Relaxed structures from a DFT study of the gas-phase oxidative addition Ir(EtCp) + HCl → IrH(EtCp)Cl

They can include metastable forms and fragments. Learned potentials proposed many of the starting structures.

A free molecule (7 C, 1 Cl, 10 H and 1 Ir atoms, singlet), relaxed in ωB97X-D3(BJ):
19
pbc="F F F"
Ir -1.215 -0.955 0.37
C 0.225 2.343 0.584
H 1.002 2.156 1.342
H -0.749 2.088 1.03
H 0.232 3.421 0.361
C 0.47 1.531 -0.687
H -0.278 1.789 -1.453
H 1.458 1.78 -1.115
C 0.426 0.044 -0.476
C -0.064 -0.927 -1.423
H -0.497 -0.708 -2.398
C 0.031 -2.205 -0.796
H -0.295 -3.155 -1.22
C 0.741 -2.041 0.469
H 0.958 -2.841 1.177
C 1.002 -0.682 0.654
H 1.454 -0.228 1.535
Cl -2.26 -0.681 2.363
H -2.642 -0.731 -0.317

The reactants' complex (7 C, 1 Cl, 10 H and 1 Ir atoms, triplet), relaxed in ωB97X-D3(BJ):
19
pbc="F F F"
Ir -0.625 -0.656 1.269
C -0.869 1.882 -1.439
H -0.092 2.565 -1.058
H -1.64 1.786 -0.658
H -1.322 2.353 -2.325
C -0.287 0.512 -1.783
H -1.077 -0.135 -2.198
H 0.473 0.62 -2.578
C 0.342 -0.201 -0.617
C 1.19 0.374 0.394
H 1.43 1.43 0.503
C 1.68 -0.684 1.222
H 2.331 -0.563 2.088
C 1.171 -1.923 0.732
H 1.382 -2.912 1.138
C 0.33 -1.631 -0.398
H -0.164 -2.362 -1.037
Cl -1.485 -0.217 3.426
H -2.77 -0.236 3.32
